Relaxed point defects in GeTe2Sn (R3m)

Each is one defect in a periodic cell, named by the atoms that it adds and removes. Nearby atoms may have rearranged, and its site needn't be the most stable one. Unless it was free, the lattice is the bulk crystal's, which may come from another functional.

One Te vacancy (Ge12Sn12Te23, charge +2), loosely relaxed in r2SCAN:
47
Lattice="-8.6623 2.5006 -7.5049 -2.1656 -8.752 -7.5049 -10.8278 1.2503 7.5049" pbc="T T T"
Sn -10.791 -3.781 -11.203
Te -12.879 -2.5 -9.576
Te -10.815 -6.253 -9.538
Te -6.411 -6.235 -9.43
Te -8.609 -2.43 -9.418
Ge -17.062 -5.261 -7.665
Ge -8.755 -5.051 -7.457
Ge -4.406 -5.085 -7.452
Ge -13.032 -5.045 -7.452
Ge -15.286 -1.318 -7.493
Ge -10.955 -1.344 -7.47
Ge -6.62 -1.264 -7.45
Te -8.622 -7.459 -6.059
Te -4.257 -7.533 -6.079
Te -15.111 -3.734 -6.095
Te -10.778 -3.736 -6.057
Te -6.446 -3.715 -6.069
Te -12.974 0.012 -6.084
Te -8.66 0.079 -6.069
Sn -6.552 -6.256 -3.766
Sn -8.684 -2.547 -3.768
Sn -10.846 1.241 -3.811
Sn -10.88 -6.285 -3.673
Sn -15.208 -6.242 -3.663
Sn -13.068 -2.558 -3.738
Sn -4.406 -2.541 -3.727
Sn -15.249 1.199 -3.744
Sn -6.508 1.306 -3.713
Sn -17.419 -2.552 -3.601
Te -8.562 -4.943 -2.089
Te -15.168 -1.263 -2.082
Te -6.442 -1.15 -2.079
Te -12.934 -4.95 -2.021
Te -10.773 -1.299 -2.024
Te -2.092 -1.203 -1.991
Te -17.251 2.517 -2.027
Te -13.01 2.567 -2.025
Ge -10.923 -3.41 -0.169
Ge -0.25 -0.143 -0.116
Ge -4.468 -0.059 0.039
Ge -8.719 0.006 0.05
Ge -12.985 -0.002 0.07
Te -8.62 -2.459 1.409
Te -12.928 -2.395 1.404
Te -15.023 1.258 1.412
Te -10.75 1.303 1.46
Sn -10.841 -1.292 3.849

One Te vacancy (Ge12Sn12Te23, charge -2), relaxed in r2SCAN:
47
Lattice="-8.6623 2.5006 -7.5049 -2.1656 -8.752 -7.5049 -10.8278 1.2503 7.5049" pbc="T T T"
Sn -11.153 -4.828 -9.873
Te -6.41 -6.271 -9.582
Te -8.646 -2.429 -9.585
Te -12.945 -2.417 -9.548
Ge -8.91 -5.128 -7.634
Ge -4.471 -5.083 -7.584
Ge -17.401 -4.991 -7.565
Ge -13.024 -5.038 -7.582
Ge -6.617 -1.32 -7.584
Ge -10.781 -1.237 -7.509
Te -15.106 -3.559 -6.169
Te -8.589 -7.454 -6.12
Te -4.219 -7.46 -6.115
Te -19.43 -3.73 -6.132
Te -10.764 -3.693 -6.114
Te -6.429 -3.713 -6.144
Te -12.826 0.09 -6.12
Te -8.565 0.076 -6.116
Sn -4.398 -2.529 -3.892
Sn -15.226 -6.27 -3.798
Sn -10.819 -6.257 -3.763
Sn -6.435 -6.238 -3.751
Sn -13.033 -2.511 -3.786
Sn -8.642 -2.477 -3.752
Sn -15.179 1.213 -3.794
Sn -17.419 -2.553 -3.725
Sn -10.663 1.33 -3.675
Sn -7.617 1.477 -2.376
Te -2.11 -1.217 -2.167
Te -8.555 -4.951 -2.122
Te -12.896 -4.94 -2.109
Te -15.079 -1.205 -2.097
Te -10.737 -1.194 -2.085
Te -17.216 2.534 -2.114
Te -12.868 2.553 -2.097
Te -6.443 -1.277 -2.035
Ge -6.345 -3.671 -0.155
Ge -8.709 -0.011 -0.064
Ge -10.868 -3.825 -0.043
Ge -13.053 -0.041 -0.04
Ge -4.298 0.035 0.006
Ge -0.027 -0.021 -0.012
Te -8.468 -2.546 1.341
Te -10.682 1.336 1.288
Te -12.874 -2.466 1.381
Te -15.07 1.33 1.369
Sn -10.89 -1.311 3.701

One Ge vacancy (Ge11Sn12Te24, charge -2), relaxed in r2SCAN:
47
Lattice="-8.6623 2.5006 -7.5049 -2.1656 -8.752 -7.5049 -10.8278 1.2503 7.5049" pbc="T T T"
Sn -10.931 -3.797 -11.281
Te -10.78 -6.223 -9.596
Te -6.437 -6.222 -9.556
Te -12.922 -2.462 -9.565
Te -8.605 -2.469 -9.559
Ge -13.079 -5.055 -7.499
Ge -8.745 -5.052 -7.484
Ge -17.413 -4.983 -7.46
Ge -4.454 -5.111 -7.422
Ge -10.811 -1.279 -7.417
Ge -6.663 -1.296 -7.425
Te -8.61 -7.464 -6.087
Te -15.066 -3.706 -6.083
Te -10.768 -3.735 -6.078
Te -12.897 0.056 -6.111
Te -4.301 -7.45 -6.004
Te -19.39 -3.699 -6.042
Te -6.502 -3.747 -6.041
Te -8.613 0.013 -6.003
Sn -6.473 -6.278 -3.801
Sn -17.409 -2.55 -3.774
Sn -8.67 -2.464 -3.808
Sn -10.897 1.202 -3.753
Sn -6.584 1.187 -3.773
Sn -15.2 -6.286 -3.69
Sn -10.868 -6.273 -3.664
Sn -13.011 -2.537 -3.713
Sn -4.294 -2.485 -3.692
Sn -15.195 1.241 -3.716
Te -15.071 -1.206 -2.073
Te -10.744 -1.216 -2.053
Te -6.426 -1.213 -2.069
Te -12.917 2.554 -2.056
Te -12.934 -4.965 -2.019
Te -8.611 -4.962 -2.02
Te -2.086 -1.202 -2.026
Te -17.26 2.52 -2.024
Ge -10.861 -3.843 0.039
Ge -6.604 -3.815 -0.01
Ge -13.107 -0.061 -0.005
Ge -8.756 -0.053 0.006
Ge -4.344 0.039 0.077
Te -12.915 -2.467 1.415
Te -8.579 -2.445 1.427
Te -15.097 1.306 1.417
Te -10.756 1.29 1.412
Sn -10.869 -1.27 3.815

One Sn vacancy (Ge12Sn11Te24, charge -2), relaxed in r2SCAN:
47
Lattice="-8.6623 2.5006 -7.5049 -2.1656 -8.752 -7.5049 -10.8278 1.2503 7.5049" pbc="T T T"
Sn -10.875 -3.782 -11.235
Te -10.766 -6.223 -9.581
Te -12.923 -2.465 -9.561
Te -6.431 -6.221 -9.543
Te -8.603 -2.469 -9.532
Ge -17.435 -5.072 -7.508
Ge -13.08 -5.06 -7.482
Ge -8.726 -5.026 -7.45
Ge -10.917 -1.33 -7.467
Ge -8.766 2.431 -7.498
Te -8.626 -7.459 -6.068
Te -4.268 -7.453 -6.076
Te -19.437 -3.717 -6.091
Te -15.089 -3.724 -6.103
Te -10.771 -3.749 -6.055
Te -6.439 -3.701 -6.053
Te -12.925 0.041 -6.111
Te -8.587 0.024 -6.075
Sn -4.418 -2.556 -3.768
Sn -10.922 1.196 -3.757
Sn -15.12 -6.227 -3.659
Sn -6.603 -6.237 -3.735
Sn -8.7 -2.611 -3.739
Sn -17.374 -2.533 -3.7
Sn -6.547 1.215 -3.734
Sn -13.06 -2.607 -3.648
Sn -15.29 1.245 -3.65
Te -10.768 -1.23 -2.06
Te -6.428 -1.215 -2.055
Te -12.95 2.539 -2.062
Te -12.939 -4.969 -1.958
Te -8.614 -4.983 -2.032
Te -15.139 -1.232 -2.011
Te -2.086 -1.205 -2.044
Te -17.277 2.54 -1.957
Ge -6.685 -3.856 -0.097
Ge -15.09 -3.814 -0.057
Ge -17.337 0.113 -0.073
Ge -10.964 -3.81 -0.006
Ge -12.96 0.014 0.027
Ge -8.745 -0.05 0.019
Ge -4.437 -0.041 0.03
Te -8.605 -2.461 1.398
Te -12.901 -2.431 1.433
Te -15.049 1.304 1.421
Te -10.732 1.3 1.429
Sn -10.786 -1.232 3.858

One interstitial Te atom (Ge12Sn12Te25, charge -2), loosely relaxed in r2SCAN:
49
Lattice="-8.6623 2.5006 -7.5049 -2.1656 -8.752 -7.5049 -10.8278 1.2503 7.5049" pbc="T T T"
Sn -10.504 -4.042 -11.406
Te -12.666 -3.015 -9.707
Te -8.569 -2.545 -9.561
Te -11.091 -6.396 -9.48
Te -6.481 -6.156 -9.547
Ge -17.232 -4.801 -7.897
Ge -9.007 -5.201 -7.603
Ge -13.059 -5.108 -7.594
Ge -10.703 -1.285 -7.5
Ge -4.554 -4.646 -7.015
Ge -6.265 -1.525 -7.011
Te -19.234 -3.61 -6.482
Te -15.088 -3.596 -6.344
Te -10.938 -3.7 -6.161
Te -12.815 0.1 -6.201
Te -8.631 -7.606 -6.142
Te -4.191 -7.413 -6.148
Te -7.128 -4.051 -6.095
Te -8.505 0.073 -6.126
Te -4.368 -2.52 -5.134
Sn -6.375 -6.426 -3.871
Sn -10.914 -6.315 -3.921
Sn -10.903 1.195 -3.869
Sn -6.616 1.667 -3.86
Sn -15.258 -6.261 -3.777
Sn -8.803 -2.313 -3.841
Sn -17.255 -2.47 -3.677
Sn -13.098 -2.489 -3.702
Sn -15.198 1.144 -3.722
Te -8.43 -4.879 -2.352
Te -12.873 -4.977 -2.167
Te -6.806 -0.719 -2.195
Te -17.232 2.569 -2.176
Te -10.952 -1.162 -2.098
Te -1.944 -1.133 -2.085
Te -12.99 2.397 -2.149
Sn -4.687 -2.713 -1.881
Te -15.155 -1.261 -1.921
Ge -10.617 -3.793 -0.384
Ge -6.734 -3.88 -0.283
Ge -12.949 -7.488 -0.118
Ge -8.765 0.009 -0.081
Ge -4.262 0.125 0.002
Ge -13.361 -0.224 0.612
Te -8.491 -2.501 1.166
Te -15.188 1.955 1.346
Te -12.412 -2.913 1.351
Te -10.882 1.222 1.566
Sn -10.881 -1.349 3.721

One interstitial Ge atom (Ge13Sn12Te24, charge +4), loosely relaxed in r2SCAN:
49
Lattice="-8.6623 2.5006 -7.5049 -2.1656 -8.752 -7.5049 -10.8278 1.2503 7.5049" pbc="T T T"
Sn -10.651 -3.766 -11.233
Te -6.379 -6.211 -9.567
Te -12.922 -2.437 -9.613
Te -8.565 -2.428 -9.555
Te -10.664 -6.151 -9.482
Ge -17.443 -5.158 -7.498
Ge -13.036 -5.043 -7.54
Ge -4.345 -4.968 -7.484
Ge -10.576 -1.271 -7.473
Ge -6.482 -1.278 -7.479
Ge -8.745 2.45 -7.499
Ge -8.695 -5.01 -7.412
Ge -16.073 -1.781 -7.367
Te -8.549 -7.435 -6.082
Te -4.223 -7.37 -6.09
Te -15.149 -3.892 -6.063
Te -19.503 -3.767 -6.073
Te -10.707 -3.673 -6.066
Te -6.381 -3.682 -6.085
Te -8.499 0.029 -6.074
Te -12.548 0.261 -6.093
Sn -4.316 -2.486 -3.875
Sn -10.979 -6.338 -3.804
Sn -6.531 -6.3 -3.798
Sn -8.72 -2.516 -3.776
Sn -15.187 -6.278 -3.736
Sn -17.308 -2.485 -3.666
Sn -13.015 -2.514 -3.715
Sn -15.186 1.252 -3.702
Sn -6.421 1.41 -3.714
Sn -10.744 1.294 -3.588
Te -12.942 -4.972 -2.078
Te -8.684 -5.028 -2.125
Te -15.08 -1.203 -2.065
Te -6.39 -1.218 -2.095
Te -2.085 -1.204 -2.118
Te -17.281 2.535 -2.071
Te -10.748 -1.219 -2.045
Te -12.915 2.56 -2.045
Ge -5.392 -3.126 -0.528
Ge -11.021 -3.78 0.014
Ge -13.05 -0.031 -0.004
Ge -8.728 -0.016 -0.031
Ge -4.236 0.231 0.013
Te -10.765 1.287 1.35
Te -12.945 -2.442 1.431
Te -8.771 -2.425 1.442
Te -15.089 1.261 1.443
Sn -10.866 -1.273 3.779

One interstitial Ge atom (Ge13Sn12Te24, charge +2), relaxed in r2SCAN:
49
Lattice="-8.6623 2.5006 -7.5049 -2.1656 -8.752 -7.5049 -10.8278 1.2503 7.5049" pbc="T T T"
Sn -10.903 -3.773 -11.345
Te -10.822 -6.244 -9.723
Te -6.482 -6.234 -9.558
Te -12.905 -2.469 -9.6
Te -8.638 -2.487 -9.557
Ge -9.009 -5.194 -7.543
Ge -4.825 -5.19 -7.49
Ge -13.047 -4.962 -7.471
Ge -17.347 -4.936 -7.51
Ge -6.886 -1.544 -7.504
Ge -15.174 -1.263 -7.487
Ge -10.955 -1.313 -7.497
Ge -8.689 2.484 -7.481
Te -8.617 -7.527 -6.065
Te -4.314 -7.481 -6.099
Te -6.921 -3.974 -6.082
Te -19.418 -3.706 -6.09
Te -10.841 -3.695 -6.072
Te -15.035 -3.64 -6.079
Te -12.927 0.045 -6.092
Te -8.631 0.011 -6.101
Sn -6.565 1.193 -3.843
Sn -6.555 -6.316 -3.668
Sn -15.145 -6.225 -3.685
Sn -13.004 -2.579 -3.742
Sn -17.385 -2.533 -3.729
Sn -8.744 -2.521 -3.661
Sn -10.942 1.196 -3.726
Sn -15.23 1.275 -3.732
Sn -10.833 -6.251 -3.599
Sn -4.327 -2.499 -3.63
Te -15.123 -1.236 -2.184
Te -6.439 -1.197 -2.105
Te -2.101 -1.214 -2.077
Te -8.554 -4.944 -2.013
Te -10.824 -1.187 -2.01
Te -12.942 2.477 -2.001
Te -12.895 -4.918 -1.937
Te -17.198 2.553 -1.924
Ge -10.779 -3.814 -0.018
Ge -8.644 -0.074 0.041
Ge -4.444 -0.066 0.008
Ge -12.718 0.168 0.087
Ge -15.075 -1.269 0.807
Te -8.503 -2.456 1.426
Te -12.554 -2.439 1.53
Te -10.614 1.372 1.466
Te -14.914 1.562 1.516
Sn -10.782 -1.24 3.828

One interstitial Ge atom (Ge13Sn12Te24, charge +3, atomic moments summing to 0.6 μB), loosely relaxed in r2SCAN:
49
Lattice="-8.6623 2.5006 -7.5049 -2.1656 -8.752 -7.5049 -10.8278 1.2503 7.5049" pbc="T T T"
Sn -10.657 -3.777 -11.27
Te -12.882 -2.526 -9.652
Te -10.67 -6.161 -9.497
Te -6.399 -6.189 -9.538
Te -8.559 -2.449 -9.534
Ge -17.434 -5.166 -7.504
Ge -13.02 -5.027 -7.539
Ge -4.36 -4.97 -7.478
Ge -6.495 -1.291 -7.477
Ge -8.703 -5.021 -7.441
Ge -10.615 -1.25 -7.449
Ge -16.026 -1.745 -7.35
Te -8.544 -7.431 -6.089
Te -4.213 -7.375 -6.09
Te -19.458 -3.736 -6.133
Te -10.706 -3.676 -6.081
Te -6.388 -3.684 -6.067
Te -8.5 0.037 -6.076
Te -15.118 -3.887 -6.048
Te -12.603 0.235 -6.045
Sn -4.358 -2.511 -3.856
Sn -10.963 -6.33 -3.779
Sn -6.533 -6.329 -3.782
Sn -8.737 -2.503 -3.761
Sn -6.425 1.415 -3.755
Sn -15.21 -6.276 -3.703
Sn -17.314 -2.486 -3.674
Sn -13.025 -2.518 -3.732
Sn -15.185 1.237 -3.721
Sn -10.758 1.287 -3.587
Te -12.934 -4.959 -2.074
Te -8.662 -5.015 -2.11
Te -15.08 -1.209 -2.072
Te -2.09 -1.212 -2.072
Te -6.443 -1.146 -2.129
Te -17.261 2.533 -2.069
Te -10.762 -1.212 -2.026
Te -12.923 2.539 -2.027
Ge -5.35 -3.108 -0.609
Ge -11.024 -3.76 -0.004
Ge -0.075 -0.051 -0.01
Ge -13.039 -0.022 -0.014
Ge -8.717 -0.011 -0.036
Ge -4.235 0.193 0.039
Te -12.96 -2.425 1.433
Te -15.083 1.239 1.444
Te -10.745 1.303 1.351
Te -8.758 -2.39 1.46
Sn -10.872 -1.289 3.804

One interstitial Sn atom (Ge12Sn13Te24, charge +2), relaxed in r2SCAN:
49
Lattice="-8.6623 2.5006 -7.5049 -2.1656 -8.752 -7.5049 -10.8278 1.2503 7.5049" pbc="T T T"
Sn -10.801 -3.723 -11.182
Te -10.77 -6.225 -9.585
Te -13.011 -2.504 -9.589
Te -6.337 -6.217 -9.416
Te -8.547 -2.412 -9.433
Ge -17.337 -5.089 -7.476
Ge -13.128 -5.091 -7.516
Ge -8.725 -5.029 -7.506
Ge -11.398 -1.512 -7.501
Sn -10.728 1.221 -6.792
Te -8.676 -7.511 -6.115
Te -15.149 -3.799 -6.104
Te -10.833 -3.765 -6.104
Te -6.457 -3.731 -6.129
Te -13.489 -0.303 -6.074
Te -4.083 -7.085 -5.96
Te -19.274 -3.603 -6.014
Te -8.156 0.001 -5.91
Sn -8.772 -2.522 -3.884
Sn -6.609 -6.307 -3.849
Sn -15.237 -6.209 -3.787
Sn -4.441 -2.568 -3.797
Sn -10.971 -6.338 -3.743
Sn -13.08 -2.555 -3.677
Sn -6.445 1.249 -3.669
Sn -15.269 1.253 -3.658
Sn -17.326 -2.513 -3.579
Sn -10.843 1.257 -3.599
Te -2.147 -1.257 -2.361
Te -8.703 -5.019 -2.236
Te -6.497 -1.268 -2.073
Te -10.766 -1.237 -2.119
Te -12.966 2.563 -2.095
Te -12.962 -5.06 -2.005
Te -15.054 -1.189 -2.022
Te -17.358 2.546 -2.011
Ge -6.87 -3.983 -0.092
Ge -10.876 -3.704 0.034
Ge -15.193 -3.647 -0.028
Ge -4.814 -0.35 0.001
Ge -17.274 -0.065 -0.017
Ge -8.799 -0.083 -0.02
Ge -13.012 -0.012 0.018
Ge -12.738 -7.149 0.086
Te -8.681 -2.474 1.394
Te -12.862 -2.379 1.429
Te -14.995 1.284 1.433
Te -10.771 1.271 1.386
Sn -10.812 -1.364 3.707

Te in place of one Sn atom (Ge12Sn11Te25, charge +1, atomic moments summing to 0.6 μB), relaxed in r2SCAN:
48
Lattice="-8.6623 2.5006 -7.5049 -2.1656 -8.752 -7.5049 -10.8278 1.2503 7.5049" pbc="T T T"
Sn -10.876 -3.777 -11.197
Te -6.426 -6.225 -9.564
Te -8.602 -2.456 -9.562
Te -10.75 -6.208 -9.531
Te -12.899 -2.46 -9.513
Ge -13.075 -5.068 -7.522
Ge -8.759 -5.054 -7.477
Ge -4.368 -5.11 -7.506
Ge -17.398 -5.024 -7.459
Ge -6.6 -1.228 -7.51
Ge -8.738 2.455 -7.466
Ge -10.892 -1.368 -7.45
Te -6.353 -3.673 -6.214
Te -4.249 -7.464 -6.089
Te -19.429 -3.714 -6.078
Te -15.081 -3.717 -6.122
Te -8.585 0.049 -6.096
Te -12.868 0.072 -6.065
Te -8.639 -7.431 -6.04
Te -10.759 -3.769 -6.043
Sn -15.237 -6.295 -3.764
Sn -13.024 -2.443 -3.832
Sn -15.127 1.201 -3.827
Sn -6.537 -6.23 -3.688
Sn -8.662 -2.554 -3.69
Sn -17.387 -2.538 -3.74
Sn -4.36 -2.52 -3.671
Sn -10.846 1.236 -3.734
Sn -6.543 1.217 -3.693
Te -11.136 -6.415 -3.411
Te -15.073 -1.202 -2.179
Te -10.742 -1.219 -2.097
Te -2.087 -1.208 -2.065
Te -12.921 2.552 -2.096
Te -13.037 -4.834 -2.015
Te -6.415 -1.196 -2.009
Te -17.213 2.381 -2.017
Te -8.472 -4.898 -1.909
Ge -10.885 -3.8 0.049
Ge -6.602 -3.817 -0.035
Ge -13.096 -0.056 0.013
Ge -8.747 -0.045 -0.02
Ge -4.457 0.009 0.057
Te -10.864 1.22 1.286
Te -12.923 -2.467 1.424
Te -8.59 -2.457 1.385
Te -15.092 1.301 1.425
Sn -10.908 -1.3 3.737

Te in place of one Ge atom (Ge22Sn23Te47, charge +2), relaxed in r2SCAN:
92
Lattice="-12.9934 2.5006 -7.5049 0 -2.5006 -15.0098 -10.8278 -11.2526 0" pbc="T T T"
Te -21.558 -9.953 -20.964
Te -12.986 -2.69 -20.937
Sn -15.153 -8.772 -18.791
Sn -17.323 -4.991 -18.768
Sn -19.496 -8.755 -18.723
Sn -12.997 -5.002 -18.743
Sn -10.805 -1.251 -18.738
Te -15.167 -11.252 -17.06
Te -17.331 -7.514 -17.081
Te -13.002 -7.532 -17.07
Te -15.145 -3.78 -17.062
Te -10.852 -3.78 -17.058
Te -6.506 -3.756 -17.058
Te -12.991 -0.005 -17.053
Te -19.49 -11.257 -17.046
Ge -21.641 -9.994 -14.992
Ge -17.31 -9.973 -15.017
Ge -13.013 -9.928 -15.007
Ge -8.65 -9.904 -15.024
Ge -19.468 -6.253 -15
Ge -15.155 -6.206 -14.993
Ge -10.816 -6.208 -14.981
Ge -6.486 -6.241 -14.997
Ge -12.993 -2.481 -14.988
Ge -8.672 -2.483 -14.975
Ge -4.39 -2.525 -15.011
Te -10.809 -13.72 -14.936
Te -19.485 -8.751 -13.536
Te -15.17 -8.727 -13.546
Te -10.837 -8.738 -13.54
Te -6.498 -8.748 -13.541
Te -17.324 -5.002 -13.53
Te -13.01 -4.992 -13.526
Te -8.676 -4.998 -13.521
Te -4.344 -5.016 -13.537
Te -15.166 -1.252 -13.534
Te -10.832 -1.251 -13.524
Te -6.532 -1.233 -13.532
Te -13.166 -12.419 -13.424
Sn -21.641 -7.506 -11.284
Sn -17.317 -7.48 -11.259
Sn -12.988 -7.482 -11.255
Sn -8.655 -7.487 -11.26
Sn -10.813 -3.752 -11.25
Sn -6.491 -3.754 -11.254
Sn -12.997 -0.019 -11.27
Sn -8.647 -0.039 -11.258
Sn -15.149 -11.252 -11.223
Sn -10.813 -11.236 -11.235
Sn -2.157 -3.753 -11.231
Sn -15.15 -3.738 -11.246
Te -17.349 -10.015 -9.551
Te -13.008 -10.009 -9.56
Te -19.492 -6.273 -9.556
Te -6.493 -6.252 -9.561
Te -4.334 -2.5 -9.552
Te -10.805 1.229 -9.566
Te -8.662 -10.002 -9.543
Te -15.158 -6.254 -9.549
Te -10.824 -6.261 -9.542
Te -17.341 -2.499 -9.536
Te -12.999 -2.507 -9.542
Te -8.663 -2.514 -9.534
Ge -19.423 -8.777 -7.514
Ge -15.124 -8.747 -7.495
Ge -10.807 -8.746 -7.488
Ge -17.325 -5.01 -7.503
Ge -13.009 -5.016 -7.519
Ge -8.671 -5.031 -7.503
Ge -4.327 -4.995 -7.474
Ge -15.177 -1.309 -7.517
Ge -10.77 -1.304 -7.491
Ge -6.459 -1.256 -7.492
Ge -2.148 -1.239 -7.494
Te -10.831 -11.256 -6.03
Te -17.322 -7.524 -6.045
Te -12.993 -7.511 -6.033
Te -8.666 -7.513 -6.031
Te -15.173 -3.786 -6.038
Te -10.828 -3.807 -6.03
Te -6.481 -3.766 -6.02
Te -8.645 -0.029 -6.03
Te -4.326 -0.003 -6.032
Sn -17.313 -9.995 -3.757
Sn -13.008 -10.001 -3.776
Sn -10.826 -6.233 -3.752
Sn -4.361 -2.512 -3.761
Sn -6.5 -6.259 -3.746
Sn -8.669 -2.486 -3.747
Te -10.842 -8.741 -2.064
Te -8.679 -5.016 -2.04
Te -2.177 -1.258 -2.041

Te in place of one Sn atom (Ge23Sn22Te47, charge +2), loosely relaxed in r2SCAN:
92
Lattice="-12.9934 2.5006 -7.5049 0 -2.5006 -15.0098 -10.8278 -11.2526 0" pbc="T T T"
Te -21.665 -10.005 -21.028
Te -13.003 -2.525 -21.034
Sn -6.496 -1.251 -18.753
Sn -15.162 -8.751 -18.728
Sn -19.488 -8.747 -18.743
Sn -17.313 -4.989 -18.735
Sn -12.999 -4.981 -18.732
Sn -10.825 -1.25 -18.739
Te -15.161 -11.269 -17.064
Te -6.516 -3.779 -17.078
Te -19.497 -11.245 -17.042
Te -17.335 -7.502 -17.042
Te -13.005 -7.509 -17.042
Te -15.17 -3.764 -17.035
Te -10.843 -3.759 -17.033
Te -12.996 -0.007 -17.038
Ge -10.815 -13.733 -14.977
Ge -21.622 -10 -15.02
Ge -17.307 -9.97 -15.021
Ge -12.979 -9.966 -15.013
Ge -8.634 -9.974 -15.013
Ge -10.807 -6.252 -14.996
Ge -19.478 -6.244 -15.006
Ge -15.143 -6.22 -14.989
Ge -6.476 -6.247 -15.015
Ge -12.985 -2.487 -14.976
Ge -8.688 -2.513 -14.981
Ge -4.276 -2.504 -14.952
Te -19.483 -8.768 -13.551
Te -6.489 -8.765 -13.571
Te -12.995 -12.515 -13.54
Te -15.156 -8.758 -13.548
Te -10.826 -8.763 -13.544
Te -17.334 -4.997 -13.521
Te -12.996 -5.009 -13.529
Te -8.668 -5.015 -13.53
Te -4.337 -5.016 -13.532
Te -6.513 -1.265 -13.539
Te -15.134 -1.241 -13.499
Te -10.835 -1.243 -13.53
Sn -17.327 -7.506 -11.272
Sn -12.977 -7.507 -11.26
Sn -21.659 -7.447 -11.297
Sn -15.178 -3.786 -11.269
Sn -10.792 -3.784 -11.266
Sn -8.618 -0.045 -11.318
Sn -15.147 -11.243 -11.226
Sn -10.814 -11.25 -11.226
Sn -8.645 -7.515 -11.241
Sn -6.473 -3.767 -11.219
Sn -2.147 -3.745 -11.228
Te -12.996 0.062 -10.95
Te -17.347 -10.027 -9.57
Te -19.509 -6.255 -9.58
Te -15.175 -6.289 -9.57
Te -10.796 -6.269 -9.572
Te -17.336 -2.501 -9.565
Te -8.666 -2.512 -9.558
Te -12.992 -10.006 -9.541
Te -8.662 -10.016 -9.53
Te -6.483 -6.279 -9.518
Te -4.335 -2.502 -9.534
Te -10.822 1.249 -9.542
Te -13.013 -2.686 -9.436
Ge -19.515 -8.759 -7.456
Ge -15.16 -8.756 -7.538
Ge -10.833 -8.788 -7.466
Ge -17.339 -5 -7.543
Ge -8.682 -5.001 -7.502
Ge -4.327 -4.984 -7.461
Ge -13.01 -4.934 -7.47
Ge -15.152 -1.275 -7.468
Ge -10.811 -1.262 -7.475
Ge -2.162 -1.254 -7.493
Ge -6.482 -1.237 -7.513
Te -17.353 -7.514 -6.061
Te -10.843 -11.276 -6.033
Te -13.024 -7.539 -6.042
Te -8.677 -7.527 -6.041
Te -15.181 -3.772 -6.04
Te -10.859 -3.774 -6.032
Te -6.507 -3.753 -6.042
Te -8.679 -0.013 -6.026
Te -4.345 0 -6.045
Sn -12.991 -9.943 -3.802
Sn -4.392 -2.524 -3.807
Sn -10.826 -6.237 -3.716
Sn -6.506 -6.242 -3.749
Sn -8.682 -2.5 -3.712
Te -10.842 -8.782 -2.058
Te -8.683 -5.015 -2.02
Te -2.27 -1.188 -1.981
